Relaxed structures from a DFT study of Ru on Al's site in AlN (P63mc)

They can include metastable forms and reference structures, such as a clean host or a free molecule. Learned potentials proposed many of the starting structures, and made any amorphous part.

A periodic cell (Al149N150Ru, charge +1), relaxed in DD-r2SCAN (23.6% exact exchange):
300
Lattice="15.468 0 0 -7.734 13.3956 0 0 0 14.8518" pbc="T T T"
Al 0.009 1.792 0.001
Al 3.092 1.788 0
Al 6.176 1.792 0.001
Al 9.238 1.826 0.023
Al 12.414 1.826 0.023
Al -1.543 4.474 0.001
Al 1.547 4.465 0
Al 4.638 4.465 0
Al 7.727 4.474 0.001
Al 10.826 4.474 0.002
Al -3.096 7.145 -0.001
Al -0.006 7.135 0.001
Al 3.092 7.133 0.001
Al 6.19 7.135 0.001
Al 9.281 7.145 -0.001
Al -4.642 9.822 -0.001
Al -1.556 9.819 0.002
Al 1.531 9.768 0.023
Al 4.653 9.768 0.023
Al 7.74 9.819 0.002
Al -6.178 12.503 0.001
Al -3.105 12.503 0.001
Al -0.057 12.518 0.023
Al 6.241 12.518 0.023
N -0.002 1.786 1.891
N 3.092 1.786 1.89
N 6.186 1.786 1.891
N 9.275 1.79 1.896
N 12.377 1.79 1.896
N -1.548 4.466 1.891
N 1.545 4.465 1.89
N 4.639 4.465 1.89
N 7.733 4.466 1.891
N 10.826 4.465 1.892
N -3.095 7.144 1.89
N -0.002 7.144 1.891
N 3.092 7.145 1.891
N 6.186 7.144 1.891
N 9.279 7.144 1.89
N -4.642 9.824 1.89
N -1.548 9.824 1.892
N 1.545 9.818 1.896
N 4.64 9.818 1.896
N 7.732 9.824 1.892
N -6.188 12.503 1.891
N -3.095 12.503 1.891
N -0.007 12.505 1.896
N 3.092 12.503 1.86
N 6.191 12.505 1.896
Al 1.547 0.894 2.477
Al 4.637 0.894 2.477
Al 7.727 0.897 2.489
Al 10.826 0.907 2.472
Al 13.926 0.897 2.489
Al 0 3.574 2.477
Al 3.092 3.572 2.476
Al 6.184 3.574 2.477
Al 9.278 3.581 2.484
Al 12.374 3.581 2.484
Al 1.545 6.25 2.477
Al 4.64 6.25 2.477
Al -1.549 6.252 2.478
Al 7.734 6.252 2.478
Al 10.826 6.254 2.477
Al -3.097 8.929 2.477
Al -0.008 8.925 2.484
Al 3.092 8.924 2.489
Al 6.193 8.925 2.484
Al 9.281 8.929 2.477
Al -4.642 11.609 2.478
Al -1.556 11.606 2.484
Al 1.534 11.603 2.472
Al 4.651 11.603 2.472
Al 7.741 11.606 2.484
N 1.545 0.893 4.366
N 4.639 0.893 4.366
N 7.733 0.893 4.373
N 10.826 0.887 4.359
N 13.919 0.893 4.373
N -0.002 3.572 4.366
N 3.092 3.572 4.366
N 6.186 3.572 4.366
N 9.28 3.571 4.371
N 12.372 3.571 4.371
N -1.548 6.251 4.367
N 1.546 6.252 4.366
N 4.639 6.252 4.366
N 7.733 6.251 4.367
N 10.826 6.251 4.366
N -3.095 8.931 4.366
N -0.001 8.932 4.371
N 3.092 8.931 4.373
N 6.185 8.932 4.371
N 9.279 8.931 4.366
N -4.642 11.61 4.367
N -1.547 11.61 4.371
N 1.551 11.613 4.359
N 4.634 11.613 4.359
N 7.731 11.61 4.371
Al 0.001 1.788 4.954
Al 3.092 1.787 4.951
Al 6.183 1.788 4.954
Al 9.28 1.786 4.955
Al 12.372 1.786 4.955
Al -1.547 4.466 4.953
Al 1.546 4.465 4.951
Al 4.638 4.465 4.951
Al 7.731 4.466 4.953
Al 10.826 4.468 4.954
Al -3.095 7.145 4.952
Al -0.001 7.143 4.953
Al 3.092 7.141 4.954
Al 6.186 7.143 4.953
Al 9.28 7.145 4.952
Al -4.642 9.823 4.952
Al -1.55 9.822 4.954
Al 1.545 9.824 4.955
Al 4.639 9.824 4.955
Al 7.735 9.822 4.954
Al -6.187 12.504 4.953
Al -3.096 12.504 4.953
Al -0.001 12.502 4.955
Al 3.092 12.503 4.962
Al 6.185 12.502 4.955
N -0.001 1.786 6.843
N 3.092 1.786 6.842
N 6.185 1.786 6.843
N 9.283 1.784 6.847
N 12.369 1.784 6.847
N -1.548 4.465 6.842
N 1.546 4.465 6.842
N 4.639 4.465 6.842
N 7.732 4.465 6.842
N 10.826 4.466 6.843
N -3.095 7.145 6.842
N -0.001 7.144 6.842
N 3.092 7.144 6.843
N 6.185 7.144 6.842
N 9.279 7.145 6.842
N -4.642 9.824 6.842
N -1.549 9.823 6.843
N 1.545 9.828 6.847
N 4.639 9.828 6.847
N 7.733 9.823 6.843
N -6.189 12.503 6.842
N -3.095 12.503 6.842
N 0.002 12.501 6.847
N 6.182 12.501 6.847
N 3.092 12.503 6.852
Al 1.547 0.894 7.426
Al 4.638 0.894 7.426
Al 7.73 0.895 7.424
Al 10.826 0.893 7.437
Al 13.922 0.895 7.424
Al 0 3.573 7.426
Al 3.092 3.572 7.425
Al 6.185 3.573 7.426
Al 9.279 3.575 7.424
Al 12.373 3.575 7.424
Al -1.549 6.252 7.425
Al 1.545 6.25 7.426
Al 4.639 6.25 7.426
Al 7.733 6.252 7.425
Al 10.826 6.253 7.426
Al -3.096 8.93 7.426
Al -0.004 8.929 7.424
Al 3.092 8.928 7.424
Al 6.188 8.929 7.424
Al 9.281 8.93 7.426
Al -4.642 11.609 7.425
Al -1.551 11.608 7.424
Al 1.546 11.61 7.437
Al 4.639 11.61 7.437
Al 7.735 11.608 7.424
N 1.546 0.893 9.317
N 4.638 0.893 9.317
N 7.73 0.895 9.315
N 10.826 0.889 9.34
N 13.922 0.895 9.315
N -0.001 3.573 9.317
N 3.092 3.572 9.317
N 6.185 3.573 9.317
N 9.279 3.575 9.316
N 12.373 3.575 9.316
N -1.549 6.252 9.316
N 1.545 6.251 9.317
N 4.639 6.251 9.317
N 7.733 6.252 9.316
N 10.826 6.252 9.317
N -3.096 8.93 9.317
N -0.003 8.929 9.316
N 3.092 8.927 9.315
N 6.188 8.929 9.316
N 9.28 8.93 9.317
N -4.642 11.609 9.316
N -1.55 11.609 9.316
N 1.549 11.612 9.34
N 4.636 11.612 9.34
N 7.735 11.609 9.316
Al 0.003 1.789 9.899
Al 3.092 1.787 9.9
Al 6.182 1.789 9.899
Al 9.27 1.794 9.892
Al 12.382 1.794 9.892
Al -1.546 4.468 9.898
Al 1.546 4.465 9.9
Al 4.638 4.465 9.9
Al 7.731 4.468 9.898
Al 10.826 4.468 9.898
Al -3.095 7.145 9.899
Al -0.002 7.142 9.898
Al 3.092 7.14 9.899
Al 6.187 7.142 9.898
Al 9.28 7.145 9.899
Al -4.642 9.823 9.899
Al -1.551 9.822 9.898
Al 1.544 9.812 9.892
Al 4.641 9.812 9.892
Al 7.735 9.822 9.898
Al -6.186 12.503 9.898
Al -3.098 12.503 9.898
Al -0.013 12.507 9.892
Al 3.092 12.503 9.914
Al 6.197 12.507 9.892
N 0.001 1.787 11.793
N 3.092 1.787 11.792
N 6.184 1.787 11.793
N 9.269 1.794 11.785
N 12.383 1.794 11.785
N -1.546 4.467 11.79
N 1.546 4.465 11.792
N 4.638 4.465 11.792
N 7.73 4.467 11.79
N 10.826 4.465 11.791
N -3.095 7.144 11.791
N -0.002 7.141 11.79
N 3.092 7.142 11.793
N 6.186 7.141 11.79
N 9.279 7.144 11.791
N -4.642 9.824 11.791
N -1.548 9.824 11.791
N 1.544 9.811 11.785
N 4.64 9.811 11.785
N 7.733 9.824 11.791
N -6.186 12.504 11.79
N -3.098 12.504 11.79
N -0.013 12.508 11.785
N 6.197 12.508 11.785
N 3.092 12.503 11.87
Al 10.826 0.936 12.327
Al 1.509 11.588 12.327
Al 4.676 11.588 12.327
Al 1.548 0.894 12.374
Al 4.636 0.894 12.374
Al 7.726 0.897 12.371
Al 13.927 0.897 12.371
Al 0.001 3.575 12.374
Al 3.092 3.572 12.375
Al 6.184 3.575 12.374
Al 9.275 3.583 12.37
Al 12.377 3.583 12.37
Al 1.544 6.249 12.374
Al 4.64 6.249 12.374
Al -1.549 6.252 12.373
Al 7.734 6.252 12.373
Al 10.826 6.254 12.374
Al -3.097 8.929 12.374
Al -0.009 8.921 12.37
Al 3.092 8.922 12.371
Al 6.193 8.921 12.37
Al 9.282 8.929 12.374
Al -4.642 11.609 12.373
Al -1.56 11.608 12.37
Al 7.744 11.608 12.37
N 10.826 0.984 14.241
N 1.467 11.565 14.241
N 4.717 11.565 14.241
N 1.546 0.892 14.267
N 4.639 0.892 14.267
N 7.733 0.893 14.269
N 13.919 0.893 14.269
N -0.002 3.573 14.267
N 3.092 3.572 14.267
N 6.187 3.573 14.267
N 9.277 3.583 14.264
N 12.375 3.583 14.264
N -1.55 6.253 14.265
N 1.544 6.252 14.267
N 4.64 6.252 14.267
N 7.735 6.253 14.265
N 10.826 6.253 14.266
N -3.096 8.93 14.266
N -0.009 8.923 14.264
N 3.092 8.932 14.269
N 6.194 8.923 14.264
N 9.281 8.93 14.266
N -4.642 11.607 14.265
N -1.559 11.606 14.264
N 7.743 11.606 14.264
Ru 3.092 12.503 14.676

A periodic cell (Al149N150Ru, net moment 1 μB), relaxed in DD-r2SCAN (23.6% exact exchange):
300
Lattice="15.468 0 0 -7.734 13.3956 0 0 0 14.8518" pbc="T T T"
Al 0.001 1.787 0
Al 3.094 1.787 0
Al 12.375 1.786 -0.001
Al -1.546 4.465 0
Al 1.547 4.465 0
Al 7.734 4.468 0.008
Al -0.001 7.144 -0.001
Al 6.19 7.142 0.008
Al 9.274 7.141 0.009
Al -1.548 9.823 0
Al 1.545 9.823 0.001
Al -6.187 12.504 -0.001
Al -3.094 12.501 -0.001
Al -0.001 12.501 0.001
Al 3.093 12.502 -0.001
Al 6.187 12.504 -0.001
N 0.001 1.787 1.891
N 3.094 1.787 1.891
N 6.188 1.783 1.887
N 9.281 1.782 1.885
N 12.376 1.786 1.889
N -1.545 4.465 1.89
N 1.548 4.466 1.891
N 4.639 4.465 1.887
N 7.734 4.471 1.91
N 10.831 4.463 1.884
N -3.095 7.145 1.888
N -0.002 7.145 1.889
N 3.092 7.146 1.888
N 6.193 7.141 1.91
N 9.27 7.138 1.913
N -4.641 9.823 1.887
N -1.549 9.822 1.891
N 1.545 9.823 1.891
N 4.637 9.826 1.885
N 7.734 9.828 1.883
N -6.187 12.504 1.89
N -3.094 12.501 1.889
N -0.001 12.501 1.891
N 3.092 12.502 1.888
N 6.187 12.504 1.889
Al 1.548 0.894 2.475
Al 4.64 0.891 2.473
Al 7.735 0.891 2.474
Al 10.829 0.891 2.472
Al 13.922 0.894 2.474
Al 0.001 3.573 2.475
Al 3.094 3.572 2.476
Al 6.181 3.566 2.471
Al 9.29 3.565 2.466
Al 12.377 3.571 2.474
Al 4.633 6.249 2.471
Al 7.729 6.248 2.515
Al 10.832 6.246 2.47
Al -1.547 6.251 2.473
Al 1.545 6.252 2.473
Al -3.095 8.93 2.475
Al -0.001 8.93 2.475
Al 3.093 8.932 2.474
Al 6.186 8.942 2.466
Al 9.278 8.938 2.469
Al -4.641 11.61 2.473
Al -1.548 11.608 2.475
Al 1.546 11.609 2.475
Al 4.64 11.612 2.472
Al 7.734 11.613 2.473
N 9.3 3.557 4.348
N 6.185 8.954 4.348
N 1.549 0.896 4.366
N 4.637 0.888 4.362
N 7.736 0.891 4.366
N 10.834 0.889 4.361
N 13.925 0.896 4.365
N 0.003 3.573 4.366
N 3.096 3.574 4.369
N 6.177 3.559 4.356
N 12.379 3.57 4.365
N 4.626 6.25 4.357
N 10.835 6.244 4.356
N -1.546 6.25 4.363
N 1.542 6.252 4.363
N -3.097 8.929 4.367
N -0.002 8.93 4.366
N 3.093 8.933 4.366
N 9.278 8.943 4.355
N -4.642 11.611 4.363
N -1.548 11.608 4.366
N 1.547 11.609 4.366
N 4.641 11.617 4.361
N 7.735 11.617 4.364
N 7.724 6.244 4.474
Al 0.002 1.788 4.95
Al 12.377 1.785 4.949
Al 7.742 4.4 4.942
Al -1.544 4.465 4.95
Al 10.832 4.46 4.949
Al -0.003 7.144 4.95
Al 6.139 7.184 4.942
Al 9.313 7.165 4.938
Al 7.732 9.832 4.949
Al -6.186 12.506 4.949
Al -3.095 12.5 4.95
Al 3.094 12.503 4.949
Al 6.187 12.507 4.949
Al 3.095 1.787 4.95
Al 6.183 1.774 4.95
Al 9.29 1.774 4.952
Al 1.548 4.467 4.95
Al 4.644 4.467 4.951
Al -3.09 7.142 4.951
Al 3.083 7.147 4.95
Al -4.641 9.829 4.951
Al -1.549 9.822 4.951
Al 1.544 9.824 4.951
Al 4.636 9.837 4.952
Al -0.001 12.5 4.951
N 9.304 1.744 6.841
N 0.004 1.789 6.841
N 3.096 1.789 6.843
N 6.175 1.75 6.839
N 12.38 1.784 6.842
N 7.765 4.241 6.806
N -1.542 4.465 6.842
N 1.55 4.467 6.842
N 4.655 4.473 6.846
N 10.835 4.456 6.841
N -3.082 7.142 6.841
N -0.006 7.145 6.841
N 3.062 7.151 6.839
N 9.392 7.216 6.812
N 6.025 7.282 6.807
N -4.637 9.837 6.841
N -1.55 9.821 6.842
N 1.54 9.825 6.842
N 7.73 9.84 6.84
N 4.618 9.862 6.841
N -6.185 12.509 6.842
N -3.096 12.497 6.841
N -0.002 12.494 6.842
N 3.092 12.501 6.84
N 6.187 12.51 6.842
Ru 7.699 6.223 7.218
Al 1.549 0.898 7.427
Al 4.633 0.879 7.429
Al 7.739 0.884 7.424
Al 10.841 0.878 7.431
Al 13.927 0.897 7.427
Al 6.174 3.52 7.44
Al 9.321 3.516 7.445
Al 0.004 3.573 7.427
Al 3.097 3.575 7.426
Al 12.384 3.568 7.427
Al 10.852 6.238 7.438
Al -1.544 6.25 7.428
Al 1.533 6.253 7.429
Al 4.595 6.266 7.438
Al -3.098 8.929 7.425
Al -0.004 8.93 7.425
Al 3.089 8.939 7.424
Al 6.164 8.993 7.444
Al 9.28 8.964 7.439
Al -4.64 11.614 7.428
Al -1.549 11.606 7.425
Al 1.546 11.609 7.425
Al 4.635 11.627 7.431
Al 7.735 11.623 7.427
N 1.548 0.895 9.318
N 4.638 0.889 9.321
N 7.735 0.89 9.318
N 10.833 0.889 9.323
N 13.924 0.896 9.318
N 0.002 3.573 9.318
N 3.095 3.573 9.317
N 6.182 3.561 9.322
N 9.293 3.558 9.327
N 12.378 3.571 9.319
N 7.724 6.243 9.303
N 10.831 6.245 9.321
N -1.548 6.251 9.32
N 1.543 6.252 9.32
N 4.63 6.252 9.321
N -3.097 8.929 9.318
N -0.002 8.93 9.318
N 3.092 8.933 9.318
N 6.182 8.948 9.327
N 9.277 8.938 9.322
N -4.642 11.61 9.32
N -1.549 11.608 9.318
N 1.547 11.609 9.318
N 4.64 11.616 9.323
N 7.734 11.615 9.319
Al 0.002 1.788 9.903
Al 3.095 1.787 9.903
Al 6.187 1.778 9.907
Al 9.284 1.776 9.909
Al 12.377 1.785 9.904
Al -1.545 4.465 9.903
Al 1.548 4.466 9.902
Al 4.642 4.466 9.904
Al 7.738 4.458 9.879
Al 10.83 4.462 9.908
Al -3.095 7.144 9.904
Al -0.003 7.145 9.904
Al 3.088 7.148 9.906
Al 9.273 7.141 9.876
Al 6.186 7.15 9.879
Al -4.642 9.824 9.905
Al -1.55 9.822 9.901
Al 1.544 9.824 9.901
Al 4.634 9.83 9.909
Al 7.732 9.829 9.909
Al -6.187 12.505 9.903
Al -3.095 12.5 9.905
Al -0.001 12.499 9.901
Al 3.093 12.502 9.907
Al 6.188 12.506 9.904
N 0.001 1.787 11.793
N 3.094 1.787 11.793
N 6.187 1.784 11.797
N 9.281 1.783 11.798
N 12.375 1.786 11.794
N -1.546 4.465 11.793
N 1.548 4.466 11.793
N 4.641 4.466 11.795
N 7.734 4.465 11.782
N 10.828 4.464 11.798
N -3.096 7.144 11.795
N -0.002 7.144 11.795
N 3.092 7.145 11.796
N 6.188 7.144 11.781
N 9.275 7.141 11.779
N -4.642 9.822 11.795
N -1.549 9.822 11.792
N 1.544 9.823 11.792
N 4.638 9.825 11.798
N 7.733 9.825 11.799
N -6.187 12.504 11.794
N -3.095 12.501 11.795
N -0.001 12.5 11.792
N 3.092 12.502 11.796
N 6.187 12.504 11.794
Al 1.547 0.894 12.377
Al 4.639 0.892 12.378
Al 7.733 0.889 12.378
Al 10.829 0.892 12.378
Al 13.923 0.894 12.378
Al 0.001 3.573 12.377
Al 3.094 3.573 12.377
Al 6.19 3.573 12.374
Al 9.278 3.572 12.375
Al 12.376 3.572 12.378
Al 7.732 6.25 12.371
Al -1.548 6.251 12.377
Al 1.546 6.251 12.377
Al 4.643 6.254 12.374
Al 10.821 6.253 12.374
Al -3.095 8.93 12.377
Al -0.002 8.93 12.377
Al 3.091 8.932 12.378
Al 6.186 8.927 12.375
Al 9.279 8.925 12.374
Al -4.642 11.609 12.377
Al -1.548 11.608 12.377
Al 1.545 11.608 12.378
Al 4.641 11.611 12.378
Al 7.734 11.612 12.378
N 1.547 0.894 14.268
N 4.639 0.892 14.268
N 7.733 0.89 14.268
N 10.829 0.893 14.268
N 13.922 0.894 14.268
N 0.001 3.573 14.268
N 3.094 3.573 14.267
N 6.19 3.573 14.27
N 9.277 3.573 14.27
N 12.375 3.572 14.267
N -1.548 6.251 14.268
N 1.546 6.251 14.268
N 4.643 6.254 14.27
N 7.732 6.25 14.267
N 10.822 6.253 14.269
N -3.094 8.93 14.267
N -0.001 8.93 14.268
N 3.091 8.931 14.267
N 6.186 8.927 14.27
N 9.28 8.925 14.269
N -4.642 11.609 14.268
N -1.548 11.608 14.268
N 1.546 11.609 14.268
N 4.641 11.611 14.268
N 7.734 11.611 14.267
Al 6.187 1.784 14.849
Al 9.28 1.784 14.848
Al 4.64 4.465 14.848
Al 10.828 4.465 14.846
Al -3.095 7.144 14.849
Al 3.093 7.145 14.849
Al -4.641 9.822 14.849
Al 4.638 9.824 14.848
Al 7.734 9.825 14.846

A periodic cell (Al149N150Ru, charge -1, net moment 2 μB), relaxed in DD-r2SCAN (23.6% exact exchange):
300
Lattice="15.468 0 0 -7.734 13.3956 0 0 0 14.8518" pbc="T T T"
Al 0.003 1.789 0
Al 3.092 1.79 0.002
Al 6.182 1.789 0
Al 9.261 1.821 0.007
Al 12.391 1.821 0.007
Al -1.537 4.477 0.006
Al 1.549 4.464 0.002
Al 4.636 4.464 0.002
Al 7.722 4.477 0.006
Al -3.094 7.144 -0.001
Al -0.006 7.129 0.006
Al 3.092 7.14 0
Al 6.191 7.129 0.006
Al 9.278 7.144 -0.001
Al -4.642 9.825 -0.001
Al 1.524 9.791 0.007
Al 4.66 9.791 0.007
Al -6.173 12.506 0.006
Al -3.111 12.506 0.006
Al -0.041 12.501 0.007
Al 6.225 12.501 0.007
N 0.003 1.789 1.894
N 3.092 1.788 1.894
N 6.181 1.789 1.894
N 9.267 1.798 1.899
N 12.385 1.798 1.899
N -1.543 4.469 1.899
N 1.547 4.464 1.894
N 4.637 4.464 1.894
N 7.727 4.469 1.899
N 10.826 4.467 1.893
N -3.094 7.144 1.893
N -0.002 7.138 1.899
N 3.092 7.139 1.894
N 6.187 7.138 1.899
N 9.279 7.144 1.893
N -4.642 9.825 1.893
N -1.549 9.823 1.893
N 1.541 9.807 1.899
N 4.643 9.807 1.899
N 7.734 9.823 1.893
N -6.182 12.506 1.899
N -3.101 12.506 1.899
N -0.018 12.507 1.899
N 3.092 12.503 1.921
N 6.202 12.507 1.899
Al 10.826 0.886 2.438
Al 1.551 11.613 2.439
Al 4.633 11.613 2.438
Al 1.546 0.894 2.477
Al 4.638 0.894 2.477
Al 7.733 0.893 2.476
Al 13.919 0.893 2.476
Al 0 3.572 2.477
Al 3.092 3.572 2.478
Al 6.185 3.572 2.477
Al 9.278 3.575 2.476
Al 12.374 3.575 2.476
Al -1.549 6.252 2.48
Al 1.546 6.25 2.477
Al 4.638 6.25 2.477
Al 7.733 6.252 2.48
Al 10.826 6.251 2.473
Al -3.095 8.931 2.473
Al -0.003 8.928 2.476
Al 3.092 8.932 2.476
Al 6.187 8.928 2.476
Al 9.279 8.931 2.473
Al -4.642 11.609 2.48
Al -1.551 11.61 2.476
Al 7.735 11.61 2.476
N 1.547 0.894 4.369
N 4.638 0.894 4.369
N 7.731 0.894 4.371
N 10.826 0.898 4.354
N 13.922 0.894 4.371
N 0 3.573 4.369
N 3.092 3.572 4.369
N 6.184 3.573 4.369
N 9.279 3.576 4.37
N 12.374 3.576 4.37
N 1.546 6.25 4.369
N -1.549 6.252 4.371
N 4.639 6.25 4.369
N 7.734 6.252 4.371
N 10.826 6.253 4.366
N -3.096 8.93 4.366
N -0.004 8.928 4.37
N 3.092 8.928 4.371
N 6.189 8.928 4.37
N 9.281 8.93 4.366
N -4.642 11.609 4.371
N -1.552 11.608 4.37
N 1.541 11.607 4.355
N 4.643 11.607 4.354
N 7.736 11.608 4.37
Al -0.002 1.786 4.95
Al 6.186 1.786 4.95
Al 9.285 1.784 4.943
Al 12.368 1.784 4.943
Al 10.826 4.467 4.949
Al 3.092 7.145 4.95
Al -1.549 9.823 4.949
Al 1.545 9.829 4.943
Al 4.64 9.829 4.943
Al 7.734 9.823 4.949
Al 0.003 12.499 4.943
Al 3.092 12.503 4.925
Al 6.181 12.499 4.943
Al 3.092 1.786 4.952
Al -1.548 4.465 4.95
Al 1.546 4.465 4.952
Al 4.639 4.465 4.952
Al 7.733 4.465 4.95
Al -3.096 7.145 4.951
Al -0.001 7.145 4.95
Al 6.186 7.145 4.95
Al 9.28 7.145 4.951
Al -4.642 9.822 4.951
Al -6.189 12.503 4.95
Al -3.095 12.503 4.95
N 0 1.787 6.839
N 3.092 1.787 6.842
N 6.184 1.787 6.839
N 9.282 1.785 6.84
N 12.37 1.785 6.84
N -1.547 4.466 6.841
N 1.546 4.465 6.842
N 4.639 4.465 6.842
N 7.732 4.466 6.841
N 10.826 4.468 6.839
N -3.096 7.145 6.842
N -0.001 7.144 6.841
N 3.092 7.143 6.839
N 6.186 7.144 6.841
N 9.28 7.145 6.842
N -4.642 9.823 6.842
N -1.55 9.822 6.839
N 1.545 9.827 6.84
N 4.64 9.827 6.84
N 7.735 9.822 6.839
N -6.188 12.503 6.841
N -3.096 12.503 6.841
N 0.001 12.501 6.84
N 3.092 12.503 6.829
N 6.184 12.501 6.84
Al 1.545 0.893 7.425
Al 4.639 0.893 7.425
Al 7.733 0.893 7.418
Al 10.826 0.885 7.428
Al 13.919 0.893 7.417
Al -0.001 3.572 7.425
Al 3.092 3.572 7.427
Al 6.186 3.572 7.425
Al 9.281 3.572 7.421
Al 12.372 3.572 7.421
Al -1.548 6.252 7.425
Al 1.546 6.252 7.425
Al 4.639 6.252 7.425
Al 7.733 6.252 7.425
Al 10.826 6.251 7.428
Al -3.095 8.931 7.428
Al -0.001 8.932 7.421
Al 3.092 8.931 7.418
Al 6.186 8.932 7.421
Al 9.279 8.931 7.428
Al -4.642 11.61 7.425
Al -1.547 11.609 7.421
Al 1.552 11.614 7.428
Al 4.632 11.614 7.428
Al 7.732 11.609 7.421
N 1.546 0.894 9.314
N 4.638 0.894 9.314
N 7.729 0.895 9.304
N 10.826 0.883 9.329
N 13.924 0.895 9.304
N -0.001 3.573 9.314
N 3.092 3.572 9.316
N 6.185 3.573 9.314
N 9.28 3.575 9.309
N 12.372 3.575 9.309
N -1.549 6.252 9.314
N 1.545 6.251 9.314
N 4.639 6.251 9.314
N 7.733 6.252 9.314
N 10.826 6.251 9.318
N -3.095 8.931 9.318
N -0.004 8.93 9.309
N 3.092 8.926 9.304
N 6.188 8.93 9.309
N 9.279 8.931 9.318
N -4.642 11.609 9.314
N -1.55 11.608 9.309
N 1.554 11.615 9.329
N 4.631 11.615 9.329
N 7.734 11.608 9.309
Al -0.002 1.786 9.901
Al 3.092 1.786 9.902
Al 6.186 1.786 9.901
Al 9.274 1.788 9.895
Al 12.378 1.788 9.895
Al -1.549 4.465 9.9
Al 1.545 4.466 9.902
Al 4.64 4.466 9.902
Al 7.733 4.465 9.9
Al 10.826 4.463 9.904
Al -3.095 7.144 9.903
Al -0.002 7.145 9.9
Al 3.092 7.145 9.901
Al 6.186 7.145 9.9
Al 9.279 7.144 9.903
Al -4.642 9.824 9.903
Al -1.546 9.825 9.904
Al 1.547 9.818 9.895
Al 4.638 9.818 9.895
Al 7.731 9.825 9.904
Al -6.189 12.502 9.9
Al -3.095 12.502 9.9
Al -0.006 12.507 9.895
Al 6.19 12.507 9.895
Al 3.092 12.503 9.955
N 0.003 1.789 11.79
N 3.092 1.788 11.791
N 6.181 1.789 11.79
N 9.263 1.797 11.771
N 12.39 1.797 11.771
N -1.544 4.468 11.787
N 1.547 4.465 11.791
N 4.638 4.465 11.791
N 7.728 4.468 11.787
N 10.826 4.464 11.794
N -3.095 7.144 11.793
N -0.002 7.139 11.787
N 3.092 7.139 11.79
N 6.186 7.139 11.787
N 9.279 7.144 11.793
N -4.642 9.824 11.793
N -1.547 9.824 11.794
N 1.544 9.804 11.771
N 4.64 9.804 11.771
N 7.731 9.824 11.794
N -6.184 12.505 11.787
N -3.1 12.505 11.787
N -0.019 12.512 11.771
N 6.204 12.512 11.771
N 3.092 12.503 11.902
Al 1.546 0.893 12.377
Al 4.639 0.893 12.377
Al 7.733 0.893 12.377
Al 13.92 0.893 12.377
Al 10.826 0.951 12.394
Al -0.001 3.573 12.377
Al 3.092 3.572 12.376
Al 6.186 3.573 12.377
Al 9.273 3.575 12.385
Al 12.379 3.575 12.385
Al -1.547 6.251 12.378
Al 1.545 6.251 12.377
Al 4.639 6.251 12.377
Al 7.731 6.251 12.378
Al 10.826 6.25 12.381
Al -3.094 8.931 12.381
Al 0 8.924 12.385
Al 3.092 8.931 12.377
Al 6.185 8.924 12.385
Al 9.278 8.931 12.381
Al -4.642 11.611 12.378
Al -1.553 11.614 12.385
Al 1.495 11.581 12.394
Al 4.689 11.581 12.394
Al 7.738 11.614 12.385
N 10.826 1.178 14.216
N 1.299 11.467 14.216
N 4.886 11.467 14.216
N 1.552 0.897 14.269
N 4.633 0.897 14.269
N 7.72 0.9 14.266
N 13.932 0.9 14.266
N 0.005 3.576 14.269
N 3.092 3.572 14.268
N 6.179 3.576 14.269
N 9.252 3.615 14.27
N 12.401 3.615 14.27
N 1.546 6.244 14.269
N 4.639 6.244 14.269
N -1.548 6.251 14.268
N 7.732 6.251 14.268
N 10.826 6.256 14.27
N -3.098 8.929 14.27
N -0.024 8.885 14.27
N 3.092 8.916 14.266
N 6.209 8.885 14.27
N 9.283 8.929 14.27
N -4.642 11.61 14.268
N -1.599 11.612 14.27
N 7.783 11.612 14.27
Ru 3.092 12.503 14.648
Al 10.826 4.462 14.847
Al -1.545 9.825 14.847
Al 7.73 9.825 14.847
